Relaxed structures from a DFT study of an adlayer of cymene on Ru(10-15)

They can include metastable forms and reference structures, such as a clean host or a free molecule. Learned potentials proposed many of the starting structures, and made any amorphous part.

A slab (C10H14Ru100), relaxed in rev-vdW-DF2 with the first 50 atoms held:
124
Lattice="14.2115 0 0 -6.4626 11.9131 0 0 0 25" pbc="T T F"
Ru 7.378 0.919 6
Ru 6.086 3.301 6
Ru 4.793 5.684 6
Ru 3.501 8.067 6
Ru 2.208 10.449 6
Ru 0.273 0.148 6.134
Ru -1.02 2.53 6.134
Ru -2.312 4.913 6.134
Ru -3.605 7.296 6.134
Ru -4.897 9.678 6.134
Ru 4.793 1.058 6.803
Ru 3.501 3.441 6.803
Ru 2.208 5.824 6.803
Ru 0.916 8.206 6.803
Ru -0.377 10.589 6.803
Ru 11.899 0.287 6.937
Ru 10.607 2.67 6.937
Ru 9.314 5.053 6.937
Ru 8.022 7.435 6.937
Ru 6.729 9.818 6.937
Ru 2.208 1.198 7.607
Ru 0.916 3.581 7.607
Ru -0.377 5.963 7.607
Ru -1.669 8.346 7.607
Ru -2.962 10.729 7.607
Ru 9.314 0.427 7.741
Ru 8.022 2.81 7.741
Ru 6.729 5.192 7.741
Ru 5.437 7.575 7.741
Ru 4.144 9.957 7.741
Ru -0.377 1.338 8.411
Ru -1.669 3.72 8.411
Ru -2.962 6.103 8.411
Ru -4.254 8.485 8.411
Ru -5.547 10.868 8.411
Ru 6.729 0.567 8.544
Ru 5.437 2.949 8.544
Ru 4.144 5.332 8.544
Ru 2.852 7.714 8.544
Ru 1.559 10.097 8.544
Ru 11.25 1.477 9.214
Ru 9.957 3.86 9.214
Ru 8.665 6.242 9.214
Ru 7.372 8.625 9.214
Ru 6.08 11.008 9.214
Ru 4.144 0.706 9.348
Ru 2.852 3.089 9.348
Ru 1.559 5.471 9.348
Ru 0.267 7.854 9.348
Ru -1.026 10.237 9.348
Ru 8.677 1.624 10.012
Ru 7.385 4.005 10.012
Ru 6.088 6.384 10.008
Ru 4.793 8.768 10.008
Ru 3.499 11.153 10.007
Ru 1.567 0.853 10.12
Ru 0.277 3.229 10.12
Ru -1.013 5.617 10.109
Ru -2.31 8.001 10.121
Ru -3.6 10.377 10.121
Ru 6.078 1.757 10.795
Ru 4.786 4.144 10.795
Ru 3.493 6.522 10.799
Ru 2.2 8.905 10.799
Ru 0.912 11.287 10.796
Ru 11.874 3.364 10.934
Ru 10.587 5.736 10.934
Ru 13.174 0.969 10.954
Ru 9.29 8.134 10.952
Ru 8.015 10.514 10.959
Ru 3.48 1.892 11.644
Ru -1.69 11.417 11.646
Ru 10.588 1.115 11.74
Ru 2.179 4.269 11.651
Ru 8 5.883 11.739
Ru 0.892 6.652 11.65
Ru 6.709 8.254 11.71
Ru -0.402 9.03 11.651
Ru 5.408 10.653 11.71
Ru 9.292 3.498 11.752
Ru 0.861 2.043 12.331
Ru -0.419 4.407 12.328
Ru -1.708 6.781 12.327
Ru -2.989 9.145 12.331
Ru -4.248 11.577 12.32
Ru 7.972 1.24 12.471
Ru 6.677 3.627 12.471
Ru 5.384 6.001 12.47
Ru 4.088 8.389 12.474
Ru 2.795 10.775 12.471
Ru 12.577 2.243 13.084
Ru 11.293 4.584 13.088
Ru 10.026 6.938 13.083
Ru 5.501 1.439 13.234
Ru 4.193 3.811 13.233
Ru 2.899 6.191 13.236
Ru 1.602 8.584 13.237
Ru 8.709 9.335 13.162
Ru 0.31 10.965 13.233
Ru 7.393 11.728 13.16
H 3.076 0.257 14.281
H 4.687 9.348 14.698
H 5.635 7.874 15.093
H 1.862 2.151 15.247
C 8.013 9.054 15.247
C 6.76 9.718 15.184
C 6.707 11.144 15.195
C 5.498 8.937 15.335
C -4.981 9.819 15.278
C -5.026 11.249 15.296
C -6.29 11.907 15.312
C 2.722 0.134 15.355
H 5.747 11.621 15.409
H 8.028 7.992 15.504
H -2.297 10.4 15.542
H 0.115 1.037 15.618
H -4.055 9.316 15.555
C 2.546 1.56 15.877
H 3.519 2.077 15.861
H 4.756 0.062 16.084
C -2.593 11.322 16.064
H 5.138 9.014 16.376
H 2.171 1.564 16.913
H -2.861 11.074 17.104

A slab (C10H14Ru100), relaxed in rev-vdW-DF2 with the first 50 atoms held:
124
Lattice="14.2115 0 0 -6.4626 11.9131 0 0 0 25" pbc="T T F"
Ru 7.378 0.919 6
Ru 6.086 3.301 6
Ru 4.793 5.684 6
Ru 3.501 8.067 6
Ru 2.208 10.449 6
Ru 0.273 0.148 6.134
Ru -1.02 2.53 6.134
Ru -2.312 4.913 6.134
Ru -3.605 7.296 6.134
Ru -4.897 9.678 6.134
Ru 4.793 1.058 6.803
Ru 3.501 3.441 6.803
Ru 2.208 5.824 6.803
Ru 0.916 8.206 6.803
Ru -0.377 10.589 6.803
Ru 11.899 0.287 6.937
Ru 10.607 2.67 6.937
Ru 9.314 5.053 6.937
Ru 8.022 7.435 6.937
Ru 6.729 9.818 6.937
Ru 2.208 1.198 7.607
Ru 0.916 3.581 7.607
Ru -0.377 5.963 7.607
Ru -1.669 8.346 7.607
Ru -2.962 10.729 7.607
Ru 9.314 0.427 7.741
Ru 8.022 2.81 7.741
Ru 6.729 5.192 7.741
Ru 5.437 7.575 7.741
Ru 4.144 9.957 7.741
Ru -0.377 1.338 8.411
Ru -1.669 3.72 8.411
Ru -2.962 6.103 8.411
Ru -4.254 8.485 8.411
Ru -5.547 10.868 8.411
Ru 6.729 0.567 8.544
Ru 5.437 2.949 8.544
Ru 4.144 5.332 8.544
Ru 2.852 7.714 8.544
Ru 1.559 10.097 8.544
Ru 11.25 1.477 9.214
Ru 9.957 3.86 9.214
Ru 8.665 6.242 9.214
Ru 7.372 8.625 9.214
Ru 6.08 11.008 9.214
Ru 4.144 0.706 9.348
Ru 2.852 3.089 9.348
Ru 1.559 5.471 9.348
Ru 0.267 7.854 9.348
Ru -1.026 10.237 9.348
Ru 8.674 1.623 10.013
Ru 7.382 4.003 10.013
Ru 6.087 6.384 10.01
Ru 4.79 8.768 10.005
Ru 3.501 11.155 10.012
Ru 1.569 0.846 10.122
Ru 0.279 3.232 10.121
Ru -1.014 5.618 10.111
Ru -2.308 8 10.123
Ru -3.602 10.379 10.123
Ru 6.079 1.759 10.797
Ru 4.787 4.143 10.798
Ru 3.495 6.525 10.797
Ru 2.202 8.905 10.798
Ru 0.912 11.288 10.797
Ru 11.876 3.362 10.937
Ru 10.592 5.744 10.938
Ru 9.3 8.132 10.947
Ru 8.016 10.52 10.933
Ru 13.173 0.968 10.952
Ru 3.474 1.893 11.65
Ru 2.186 4.274 11.647
Ru -0.399 9.034 11.649
Ru -1.698 11.414 11.648
Ru 10.588 1.118 11.738
Ru 9.292 3.499 11.745
Ru 7.999 5.883 11.722
Ru 0.894 6.653 11.651
Ru 6.698 8.247 11.71
Ru 5.403 10.656 11.716
Ru 0.868 2.049 12.322
Ru -0.42 4.41 12.326
Ru -1.705 6.778 12.332
Ru -2.986 9.15 12.332
Ru -4.242 11.581 12.329
Ru 7.967 1.241 12.474
Ru 6.675 3.625 12.474
Ru 5.385 6.009 12.474
Ru 4.089 8.388 12.473
Ru 2.8 10.771 12.473
Ru 12.584 2.246 13.085
Ru 11.301 4.574 13.085
Ru 10.02 6.953 13.109
Ru 8.699 9.338 13.136
Ru 5.485 1.432 13.236
Ru 4.194 3.813 13.236
Ru 2.905 6.199 13.237
Ru 1.608 8.586 13.237
Ru 0.309 10.966 13.234
Ru 7.415 11.754 13.169
H 8.893 6.226 14.602
H 5.933 9.199 14.788
C 6.83 9.81 14.926
C -5.145 11.399 15.047
H 2.222 0.107 15.072
C 6.652 11.214 15.145
C 8.067 9.127 15.197
C -4.974 9.962 15.166
C 0.064 0.132 15.303
H 5.65 11.601 15.343
H 10.135 7.354 15.432
H 0.817 2.148 15.517
C 9.161 6.829 15.524
H 7.069 7.285 15.513
H -3.998 9.593 15.49
H -0.955 2.01 15.667
C 0.005 1.51 15.897
C 8 7.766 15.867
H 9.307 6.047 16.285
H 0.094 1.457 16.996
C 7.889 7.967 17.389
H 7.048 8.631 17.636
H 8.809 8.419 17.791
H 7.727 7.005 17.896

A slab (C10H14Ru100), relaxed in rev-vdW-DF2 with the first 50 atoms held:
124
Lattice="14.2115 0 0 -6.4626 11.9131 0 0 0 25" pbc="T T F"
Ru 7.378 0.919 6
Ru 6.086 3.301 6
Ru 4.793 5.684 6
Ru 3.501 8.067 6
Ru 2.208 10.449 6
Ru 0.273 0.148 6.134
Ru -1.02 2.53 6.134
Ru -2.312 4.913 6.134
Ru -3.605 7.296 6.134
Ru -4.897 9.678 6.134
Ru 4.793 1.058 6.803
Ru 3.501 3.441 6.803
Ru 2.208 5.824 6.803
Ru 0.916 8.206 6.803
Ru -0.377 10.589 6.803
Ru 11.899 0.287 6.937
Ru 10.607 2.67 6.937
Ru 9.314 5.053 6.937
Ru 8.022 7.435 6.937
Ru 6.729 9.818 6.937
Ru 2.208 1.198 7.607
Ru 0.916 3.581 7.607
Ru -0.377 5.963 7.607
Ru -1.669 8.346 7.607
Ru -2.962 10.729 7.607
Ru 9.314 0.427 7.741
Ru 8.022 2.81 7.741
Ru 6.729 5.192 7.741
Ru 5.437 7.575 7.741
Ru 4.144 9.957 7.741
Ru -0.377 1.338 8.411
Ru -1.669 3.72 8.411
Ru -2.962 6.103 8.411
Ru -4.254 8.485 8.411
Ru -5.547 10.868 8.411
Ru 6.729 0.567 8.544
Ru 5.437 2.949 8.544
Ru 4.144 5.332 8.544
Ru 2.852 7.714 8.544
Ru 1.559 10.097 8.544
Ru 11.25 1.477 9.214
Ru 9.957 3.86 9.214
Ru 8.665 6.242 9.214
Ru 7.372 8.625 9.214
Ru 6.08 11.008 9.214
Ru 4.144 0.706 9.348
Ru 2.852 3.089 9.348
Ru 1.559 5.471 9.348
Ru 0.267 7.854 9.348
Ru -1.026 10.237 9.348
Ru 8.67 1.62 10.008
Ru 7.377 4.005 10.007
Ru 6.092 6.39 10.012
Ru 4.8 8.771 10.012
Ru 3.503 11.149 10.008
Ru 1.567 0.853 10.121
Ru 0.278 3.23 10.122
Ru -1.018 5.619 10.12
Ru -2.308 7.994 10.12
Ru -3.598 10.383 10.109
Ru 6.078 1.758 10.799
Ru 4.789 4.139 10.796
Ru 3.493 6.522 10.795
Ru 2.201 8.909 10.795
Ru 0.907 11.287 10.798
Ru 9.289 8.129 10.934
Ru 8.002 10.502 10.934
Ru 13.168 0.986 10.952
Ru 11.893 3.366 10.959
Ru 10.589 5.734 10.954
Ru 2.187 4.269 11.647
Ru 0.895 6.657 11.643
Ru 10.587 1.106 11.71
Ru 3.475 1.882 11.651
Ru 9.286 3.505 11.71
Ru 8.002 5.88 11.74
Ru -0.406 9.034 11.651
Ru 5.415 10.649 11.739
Ru -1.693 11.418 11.65
Ru 6.707 8.263 11.752
Ru 0.889 1.998 12.331
Ru -0.371 4.43 12.32
Ru -1.724 6.808 12.33
Ru -3.005 9.172 12.328
Ru -4.293 11.546 12.328
Ru 7.965 1.242 12.474
Ru 6.673 3.627 12.471
Ru 5.387 6.005 12.471
Ru 4.093 8.392 12.471
Ru 2.799 10.766 12.47
Ru 9.992 7.008 13.084
Ru 8.708 9.349 13.088
Ru 7.44 11.703 13.083
Ru 5.479 1.436 13.237
Ru 12.587 2.187 13.162
Ru 4.187 3.817 13.233
Ru 11.268 4.58 13.16
Ru 2.916 6.204 13.234
Ru 1.608 8.576 13.233
Ru 0.314 10.956 13.236
H 0.481 5.034 14.284
H 8.576 2.161 14.688
H 9.536 0.7 15.102
C 11.901 1.907 15.25
C 10.642 2.557 15.182
C 10.573 3.982 15.191
H -0.77 6.931 15.206
C 9.388 1.764 15.333
C -1.1 2.685 15.274
C -1.162 4.116 15.295
C -2.433 4.759 15.316
H 9.608 4.45 15.4
C 0.114 4.928 15.355
H 11.928 0.846 15.511
H -0.169 2.193 15.549
H 1.572 3.299 15.588
H -2.502 5.801 15.624
C -0.082 6.36 15.85
H 0.884 6.889 15.83
C 1.26 4.227 16.091
H 2.14 4.889 16.111
H 9.019 1.849 16.372
H -0.463 6.378 16.884
H 0.981 3.993 17.131

A slab (C10H14Ru100), relaxed in rev-vdW-DF2 with the first 50 atoms held:
124
Lattice="14.2115 0 0 -6.4626 11.9131 0 0 0 25" pbc="T T F"
Ru 7.378 0.919 6
Ru 6.086 3.301 6
Ru 4.793 5.684 6
Ru 3.501 8.067 6
Ru 2.208 10.449 6
Ru 0.273 0.148 6.134
Ru -1.02 2.53 6.134
Ru -2.312 4.913 6.134
Ru -3.605 7.296 6.134
Ru -4.897 9.678 6.134
Ru 4.793 1.058 6.803
Ru 3.501 3.441 6.803
Ru 2.208 5.824 6.803
Ru 0.916 8.206 6.803
Ru -0.377 10.589 6.803
Ru 11.899 0.287 6.937
Ru 10.607 2.67 6.937
Ru 9.314 5.053 6.937
Ru 8.022 7.435 6.937
Ru 6.729 9.818 6.937
Ru 2.208 1.198 7.607
Ru 0.916 3.581 7.607
Ru -0.377 5.963 7.607
Ru -1.669 8.346 7.607
Ru -2.962 10.729 7.607
Ru 9.314 0.427 7.741
Ru 8.022 2.81 7.741
Ru 6.729 5.192 7.741
Ru 5.437 7.575 7.741
Ru 4.144 9.957 7.741
Ru -0.377 1.338 8.411
Ru -1.669 3.72 8.411
Ru -2.962 6.103 8.411
Ru -4.254 8.485 8.411
Ru -5.547 10.868 8.411
Ru 6.729 0.567 8.544
Ru 5.437 2.949 8.544
Ru 4.144 5.332 8.544
Ru 2.852 7.714 8.544
Ru 1.559 10.097 8.544
Ru 11.25 1.477 9.214
Ru 9.957 3.86 9.214
Ru 8.665 6.242 9.214
Ru 7.372 8.625 9.214
Ru 6.08 11.008 9.214
Ru 4.144 0.706 9.348
Ru 2.852 3.089 9.348
Ru 1.559 5.471 9.348
Ru 0.267 7.854 9.348
Ru -1.026 10.237 9.348
Ru 8.671 1.621 10.007
Ru 7.377 4.006 10.008
Ru 6.091 6.389 10.013
Ru 4.799 8.77 10.013
Ru 3.503 11.149 10.009
Ru 1.569 0.853 10.121
Ru 0.277 3.23 10.119
Ru -1.017 5.616 10.119
Ru -2.307 7.996 10.121
Ru -3.597 10.383 10.108
Ru 6.078 1.758 10.798
Ru 4.788 4.139 10.796
Ru 3.491 6.522 10.797
Ru 2.202 8.907 10.796
Ru 0.908 11.287 10.798
Ru 9.289 8.13 10.934
Ru 8.002 10.502 10.933
Ru 13.168 0.985 10.951
Ru 11.893 3.367 10.954
Ru 10.589 5.736 10.952
Ru 2.184 4.266 11.648
Ru 0.89 6.656 11.647
Ru 10.591 1.107 11.709
Ru 3.476 1.883 11.652
Ru 9.288 3.508 11.71
Ru 8.003 5.88 11.739
Ru -0.404 9.036 11.652
Ru 5.415 10.649 11.739
Ru -1.69 11.419 11.651
Ru 6.706 8.263 11.753
Ru 0.891 1.999 12.329
Ru -0.369 4.429 12.313
Ru -1.719 6.809 12.329
Ru -3.005 9.172 12.328
Ru -4.292 11.546 12.327
Ru 7.975 1.244 12.474
Ru 6.674 3.628 12.47
Ru 5.383 6.005 12.473
Ru 4.09 8.389 12.473
Ru 2.801 10.767 12.47
Ru 9.991 7.007 13.083
Ru 8.707 9.351 13.088
Ru 7.44 11.703 13.082
Ru 5.48 1.437 13.238
Ru 12.594 2.195 13.158
Ru 4.188 3.815 13.234
Ru 11.287 4.593 13.156
Ru 2.903 6.199 13.236
Ru 1.605 8.577 13.234
Ru 0.315 10.957 13.238
H 8.98 1.752 14.272
H 1.065 4.299 15.144
C 11.862 1.946 15.247
C 10.621 2.652 15.245
C 10.641 4.082 15.229
H 0.172 5.847 15.179
C -1.099 2.662 15.271
C -1.089 4.087 15.284
C -2.321 4.798 15.284
H 3.613 11.763 15.341
C 9.316 1.909 15.353
H 7.932 3.612 15.449
H 11.868 0.887 15.505
H 9.727 4.626 15.465
H -0.182 2.138 15.551
C 0.191 4.818 15.567
H -2.312 5.852 15.57
H 8.446 0.041 15.995
C 9.441 0.509 15.953
C 8.195 2.709 16.02
H 7.287 2.089 16.066
H 0.33 4.871 16.662
H 9.849 0.547 16.977
H 8.468 3.001 17.047

A slab (C10H14Ru100), relaxed in rev-vdW-DF2 with the first 50 atoms held:
124
Lattice="14.2115 0 0 -6.4626 11.9131 0 0 0 25" pbc="T T F"
Ru 7.378 0.919 6
Ru 6.086 3.301 6
Ru 4.793 5.684 6
Ru 3.501 8.067 6
Ru 2.208 10.449 6
Ru 0.273 0.148 6.134
Ru -1.02 2.53 6.134
Ru -2.312 4.913 6.134
Ru -3.605 7.296 6.134
Ru -4.897 9.678 6.134
Ru 4.793 1.058 6.803
Ru 3.501 3.441 6.803
Ru 2.208 5.824 6.803
Ru 0.916 8.206 6.803
Ru -0.377 10.589 6.803
Ru 11.899 0.287 6.937
Ru 10.607 2.67 6.937
Ru 9.314 5.053 6.937
Ru 8.022 7.435 6.937
Ru 6.729 9.818 6.937
Ru 2.208 1.198 7.607
Ru 0.916 3.581 7.607
Ru -0.377 5.963 7.607
Ru -1.669 8.346 7.607
Ru -2.962 10.729 7.607
Ru 9.314 0.427 7.741
Ru 8.022 2.81 7.741
Ru 6.729 5.192 7.741
Ru 5.437 7.575 7.741
Ru 4.144 9.957 7.741
Ru -0.377 1.338 8.411
Ru -1.669 3.72 8.411
Ru -2.962 6.103 8.411
Ru -4.254 8.485 8.411
Ru -5.547 10.868 8.411
Ru 6.729 0.567 8.544
Ru 5.437 2.949 8.544
Ru 4.144 5.332 8.544
Ru 2.852 7.714 8.544
Ru 1.559 10.097 8.544
Ru 11.25 1.477 9.214
Ru 9.957 3.86 9.214
Ru 8.665 6.242 9.214
Ru 7.372 8.625 9.214
Ru 6.08 11.008 9.214
Ru 4.144 0.706 9.348
Ru 2.852 3.089 9.348
Ru 1.559 5.471 9.348
Ru 0.267 7.854 9.348
Ru -1.026 10.237 9.348
Ru 8.676 1.624 10.013
Ru 7.384 4.005 10.013
Ru 6.088 6.384 10.009
Ru 4.794 8.769 10.007
Ru 3.5 11.153 10.008
Ru 1.568 0.851 10.118
Ru 0.278 3.231 10.121
Ru -1.012 5.617 10.108
Ru -2.308 8 10.121
Ru -3.601 10.378 10.119
Ru 6.077 1.756 10.797
Ru 4.787 4.142 10.796
Ru 3.493 6.522 10.798
Ru 2.2 8.905 10.798
Ru 0.911 11.287 10.796
Ru 11.873 3.364 10.934
Ru 10.587 5.737 10.933
Ru 13.174 0.971 10.952
Ru 9.291 8.132 10.951
Ru 8.015 10.515 10.954
Ru 3.475 1.89 11.647
Ru -1.693 11.414 11.648
Ru 10.588 1.115 11.739
Ru 2.181 4.271 11.652
Ru 8.001 5.884 11.739
Ru 0.895 6.654 11.651
Ru 6.714 8.255 11.71
Ru -0.401 9.031 11.652
Ru 5.41 10.656 11.71
Ru 9.291 3.497 11.753
Ru 0.866 2.044 12.329
Ru -0.419 4.407 12.328
Ru -1.707 6.78 12.327
Ru -2.986 9.147 12.328
Ru -4.246 11.576 12.313
Ru 7.968 1.24 12.473
Ru 6.675 3.624 12.473
Ru 5.386 6.002 12.47
Ru 4.097 8.393 12.474
Ru 2.796 10.776 12.47
Ru 12.576 2.242 13.083
Ru 11.293 4.585 13.088
Ru 10.026 6.938 13.082
Ru 5.488 1.433 13.236
Ru 4.19 3.812 13.234
Ru 2.901 6.192 13.238
Ru 1.603 8.585 13.238
Ru 8.716 9.342 13.158
Ru 0.31 10.963 13.234
Ru 7.412 11.742 13.156
H 5.099 8.927 14.273
H 2.822 1.035 15.149
C 7.979 9.094 15.244
C 6.747 9.819 15.245
C 6.788 11.248 15.235
H -2.782 11.381 15.172
C 0.299 0.033 15.277
C -4.973 9.793 15.274
C -4.941 11.217 15.282
H 6.163 7.023 15.367
C 5.431 9.093 15.353
H 4.069 10.814 15.42
H 7.97 8.035 15.498
H 5.883 11.804 15.481
C 2.812 0.016 15.566
H 0.324 1.088 15.56
H -4.064 9.256 15.554
H 4.535 7.244 16.014
C 5.536 7.698 15.97
C 4.317 9.914 16.003
H 3.4 9.307 16.05
H 2.933 0.099 16.661
H 5.942 7.742 16.994
H 4.586 10.215 17.028

A slab (C20H28Ru100), relaxed in rev-vdW-DF2 with the first 50 atoms held:
148
Lattice="14.2115 0 0 -6.4626 11.9131 0 0 0 25" pbc="T T F"
Ru 7.378 0.919 6
Ru 6.086 3.301 6
Ru 4.793 5.684 6
Ru 3.501 8.067 6
Ru 2.208 10.449 6
Ru 0.273 0.148 6.134
Ru -1.02 2.53 6.134
Ru -2.312 4.913 6.134
Ru -3.605 7.296 6.134
Ru -4.897 9.678 6.134
Ru 4.793 1.058 6.803
Ru 3.501 3.441 6.803
Ru 2.208 5.824 6.803
Ru 0.916 8.206 6.803
Ru -0.377 10.589 6.803
Ru 11.899 0.287 6.937
Ru 10.607 2.67 6.937
Ru 9.314 5.053 6.937
Ru 8.022 7.435 6.937
Ru 6.729 9.818 6.937
Ru 2.208 1.198 7.607
Ru 0.916 3.581 7.607
Ru -0.377 5.963 7.607
Ru -1.669 8.346 7.607
Ru -2.962 10.729 7.607
Ru 9.314 0.427 7.741
Ru 8.022 2.81 7.741
Ru 6.729 5.192 7.741
Ru 5.437 7.575 7.741
Ru 4.144 9.957 7.741
Ru -0.377 1.338 8.411
Ru -1.669 3.72 8.411
Ru -2.962 6.103 8.411
Ru -4.254 8.485 8.411
Ru -5.547 10.868 8.411
Ru 6.729 0.567 8.544
Ru 5.437 2.949 8.544
Ru 4.144 5.332 8.544
Ru 2.852 7.714 8.544
Ru 1.559 10.097 8.544
Ru 11.25 1.477 9.214
Ru 9.957 3.86 9.214
Ru 8.665 6.242 9.214
Ru 7.372 8.625 9.214
Ru 6.08 11.008 9.214
Ru 4.144 0.706 9.348
Ru 2.852 3.089 9.348
Ru 1.559 5.471 9.348
Ru 0.267 7.854 9.348
Ru -1.026 10.237 9.348
Ru 8.672 1.622 10.006
Ru 7.38 4.006 10.01
Ru 6.09 6.386 10.01
Ru 4.795 8.77 10.008
Ru 3.502 11.152 10.006
Ru 1.564 0.857 10.134
Ru 0.276 3.226 10.133
Ru -1.014 5.615 10.112
Ru -2.303 8.002 10.124
Ru -3.599 10.382 10.112
Ru 6.079 1.758 10.793
Ru 4.79 4.143 10.793
Ru 3.493 6.522 10.794
Ru 2.205 8.907 10.796
Ru 0.913 11.288 10.794
Ru 13.17 0.975 10.985
Ru 11.889 3.366 10.956
Ru 10.589 5.735 10.95
Ru 9.29 8.139 10.95
Ru 8.016 10.51 10.955
Ru 3.477 1.891 11.646
Ru 2.178 4.269 11.65
Ru 0.897 6.66 11.643
Ru -0.395 9.037 11.645
Ru -1.686 11.419 11.645
Ru 10.59 1.106 11.71
Ru 9.29 3.506 11.711
Ru 7.999 5.881 11.736
Ru 6.711 8.255 11.713
Ru 5.409 10.655 11.717
Ru 0.874 2.026 12.344
Ru -0.379 4.429 12.313
Ru -1.708 6.813 12.314
Ru -2.978 9.152 12.318
Ru -4.248 11.574 12.31
Ru 7.971 1.242 12.473
Ru 6.673 3.629 12.471
Ru 5.384 5.997 12.47
Ru 4.086 8.39 12.472
Ru 2.802 10.767 12.468
Ru 10.023 6.985 13.071
Ru 5.489 1.44 13.235
Ru 12.569 2.247 13.184
Ru 4.189 3.815 13.234
Ru 11.277 4.625 13.163
Ru 2.903 6.195 13.234
Ru 1.606 8.583 13.235
Ru 8.743 9.331 13.16
Ru 0.31 10.959 13.236
Ru 7.422 11.693 13.175
H 8.901 1.718 14.312
H 3.24 0.239 14.45
H 4.969 8.919 14.749
H 1.76 2.112 15.035
H 0.619 5.099 14.971
H 6.038 7.521 15.067
H 3.839 11.79 15.068
C 10.515 2.704 15.247
C -1.244 3.09 15.201
C 10.326 4.118 15.157
C -1.46 4.521 15.217
H -0.494 6.465 15.222
C 7.025 9.448 15.16
C -4.749 9.803 15.246
C 6.835 10.871 15.155
C 11.845 2.191 15.292
H 9.319 4.521 15.251
C 11.431 5.021 15.312
C 5.834 8.565 15.344
C 8.331 8.916 15.276
C -4.928 11.221 15.325
C -6.249 11.748 15.339
C 9.32 1.801 15.373
H -3.761 9.389 15.437
H 5.829 11.225 15.383
C 2.745 0.209 15.462
H -0.257 2.758 15.531
C -0.292 5.421 15.504
H 8.458 7.863 15.543
H -2.944 6.063 15.604
H 0.054 0.843 15.714
H 12.002 1.19 15.688
C 9.647 0.375 15.803
C 2.406 1.656 15.806
H 3.33 2.256 15.832
H 7.769 3.31 15.775
H 2.259 11.696 15.851
H -2.223 10.617 16.055
H 7.353 1.661 16.247
C 8.179 2.388 16.21
H 5.519 8.593 16.404
C -2.654 11.561 16.418
H 4.637 0.368 16.502
H -0.072 5.385 16.587
H 10.125 0.35 16.797
H 1.914 1.74 16.79
H 8.509 2.596 17.241
H -3.072 11.394 17.424

A slab (C20H28Ru100), relaxed in rev-vdW-DF2 with the first 50 atoms held:
148
Lattice="14.2115 0 0 -6.4626 11.9131 0 0 0 25" pbc="T T F"
Ru 7.378 0.919 6
Ru 6.086 3.301 6
Ru 4.793 5.684 6
Ru 3.501 8.067 6
Ru 2.208 10.449 6
Ru 0.273 0.148 6.134
Ru -1.02 2.53 6.134
Ru -2.312 4.913 6.134
Ru -3.605 7.296 6.134
Ru -4.897 9.678 6.134
Ru 4.793 1.058 6.803
Ru 3.501 3.441 6.803
Ru 2.208 5.824 6.803
Ru 0.916 8.206 6.803
Ru -0.377 10.589 6.803
Ru 11.899 0.287 6.937
Ru 10.607 2.67 6.937
Ru 9.314 5.053 6.937
Ru 8.022 7.435 6.937
Ru 6.729 9.818 6.937
Ru 2.208 1.198 7.607
Ru 0.916 3.581 7.607
Ru -0.377 5.963 7.607
Ru -1.669 8.346 7.607
Ru -2.962 10.729 7.607
Ru 9.314 0.427 7.741
Ru 8.022 2.81 7.741
Ru 6.729 5.192 7.741
Ru 5.437 7.575 7.741
Ru 4.144 9.957 7.741
Ru -0.377 1.338 8.411
Ru -1.669 3.72 8.411
Ru -2.962 6.103 8.411
Ru -4.254 8.485 8.411
Ru -5.547 10.868 8.411
Ru 6.729 0.567 8.544
Ru 5.437 2.949 8.544
Ru 4.144 5.332 8.544
Ru 2.852 7.714 8.544
Ru 1.559 10.097 8.544
Ru 11.25 1.477 9.214
Ru 9.957 3.86 9.214
Ru 8.665 6.242 9.214
Ru 7.372 8.625 9.214
Ru 6.08 11.008 9.214
Ru 4.144 0.706 9.348
Ru 2.852 3.089 9.348
Ru 1.559 5.471 9.348
Ru 0.267 7.854 9.348
Ru -1.026 10.237 9.348
Ru 8.667 1.617 10.007
Ru 7.378 4.005 10.034
Ru 6.087 6.388 10.022
Ru 4.795 8.77 10.01
Ru 3.502 11.146 10.008
Ru 1.563 0.848 10.123
Ru 0.275 3.233 10.126
Ru -1.016 5.612 10.124
Ru -2.305 7.999 10.122
Ru -3.599 10.382 10.111
Ru 6.076 1.758 10.778
Ru 4.785 4.137 10.789
Ru 3.492 6.52 10.785
Ru 2.202 8.908 10.793
Ru 0.906 11.293 10.792
Ru 13.177 0.984 10.944
Ru 11.895 3.374 10.934
Ru 9.289 8.127 10.933
Ru 8.006 10.51 10.938
Ru 10.588 5.731 10.95
Ru 3.464 1.875 11.611
Ru 10.569 1.097 11.714
Ru 9.285 3.505 11.713
Ru 2.183 4.251 11.658
Ru 7.998 5.879 11.736
Ru 0.89 6.653 11.652
Ru 6.705 8.262 11.746
Ru -0.403 9.046 11.65
Ru 5.417 10.648 11.717
Ru -1.697 11.431 11.659
Ru 0.883 1.994 12.329
Ru -0.365 4.437 12.338
Ru -1.718 6.817 12.323
Ru -3.014 9.17 12.327
Ru -4.298 11.538 12.332
Ru 7.988 1.226 12.467
Ru 6.696 3.622 12.481
Ru 5.383 6.035 12.466
Ru 4.086 8.392 12.472
Ru 2.8 10.769 12.472
Ru 12.575 2.189 13.133
Ru 9.995 7.012 13.082
Ru 8.711 9.333 13.086
Ru 7.429 11.713 13.112
Ru 11.296 4.615 13.176
Ru 2.882 6.22 13.22
Ru 1.609 8.577 13.229
Ru 0.335 10.953 13.232
Ru 5.474 1.406 13.317
Ru 4.141 3.816 13.326
H 6.19 11.012 14.545
H 9.767 2.2 14.802
C 10.698 2.759 14.94
H -1.243 10.573 14.878
H 2.353 2.212 15.013
C -1.179 4.197 15.022
H -0.238 4.764 15.024
H -3.5 11.648 14.952
C 3.417 2.457 15.09
H 6.558 5.767 15.143
C 11.898 1.993 15.181
C -1.095 2.757 15.169
C 6.104 3.019 15.174
H 7.17 3.271 15.221
C 10.61 4.164 15.194
C 4.337 1.328 15.267
C 5.165 4.118 15.339
C -2.388 4.926 15.286
H 10.82 0.183 15.42
C 5.719 1.661 15.445
H 9.645 4.614 15.438
H -1.51 6.896 15.437
H 13.889 0.137 15.484
H -0.148 2.331 15.507
C 3.783 3.784 15.467
C 6.429 11.564 15.505
C 3.72 0.013 15.719
H 4.93 6.244 15.673
H -3.274 6.863 15.681
C 11.752 0.623 15.822
H 3.053 4.508 15.837
C 5.697 5.461 15.762
C -1.762 10.766 15.843
H 6.441 0.962 15.867
C -2.336 6.31 15.87
H -2.296 9.835 16.09
H 6.5 10.75 16.243
H -1.004 10.944 16.622
H 6.035 5.422 16.814
H 2.212 0.989 16.992
H -2.187 6.259 16.964
C 2.976 0.199 17.055
C 11.588 0.798 17.343
H -3.987 11.176 17.345
H 10.761 1.485 17.572
H 12.507 1.211 17.789
H 4.914 11.744 17.825
H 3.68 0.476 17.857
